Relaxed crystal structures

Zr3NiGe2 (Pnma), relaxed in r2SCAN:
{"group": "Pnma", "cell": {"a": 10.764, "b": 3.896, "c": 10.48}, "sites": [["Zr", "4c", 0.0464, 0.25, 0.1222], ["Zr", "4c", 0.2087, 0.25, 0.8088], ["Zr", "4c", 0.3788, 0.25, 0.0653], ["Ni", "4c", 0.1388, 0.25, 0.3596], ["Ge", "4c", 0.308, 0.25, 0.509], ["Ge", "4c", 0.4794, 0.25, 0.8144]]}

Zr2Ni3As3 (Pnma), relaxed in r2SCAN:
{"group": "Pnma", "cell": {"a": 12.681, "b": 3.744, "c": 10.351}, "sites": [["Zr", "4c", 0.0047, 0.25, 0.1667], ["Zr", "4c", 0.2905, 0.25, 0.0721], ["Ni", "4c", 0.0152, 0.25, 0.5975], ["Ni", "4c", 0.2822, 0.25, 0.362], ["Ni", "4c", 0.3351, 0.25, 0.7767], ["As", "4c", 0.1016, 0.25, 0.3997], ["As", "4c", 0.145, 0.25, 0.7611], ["As", "4c", 0.3731, 0.25, 0.554]]}

Zr4CoNi (I422), relaxed in r2SCAN:
{"group": "I422", "cell": {"a": 6.385, "c": 5.365}, "sites": [["Zr", "8j", 0.1675, 0.6675, 0.25], ["Co", "2a", 0, 0, 0], ["Ni", "2b", 0, 0, 0.5]]}

Zr2NiP (P21/m), relaxed in r2SCAN:
{"group": "P2_1/m", "cell": {"a": 5.246, "b": 3.629, "c": 7.472, "beta": 110.1}, "sites": [["Zr", "2e", 0.2152, 0.25, 0.4245], ["Zr", "2e", 0.7203, 0.25, 0.9309], ["Ni", "2e", 0.1487, 0.25, 0.7914], ["P", "2e", 0.6436, 0.25, 0.2889]]}

Zr6Ni2N (C2/m), relaxed in r2SCAN:
{"group": "C2/m", "cell": {"a": 10.954, "b": 3.307, "c": 8.948, "beta": 92.18}, "sites": [["Zr", "4i", 0.0728, 0, 0.2433], ["Zr", "4i", 0.3635, 0, 0.44], ["Zr", "4i", 0.3699, 0, 0.0587], ["Ni", "4i", 0.2376, 0, 0.7498], ["N", "2a", 0, 0, 0]]}
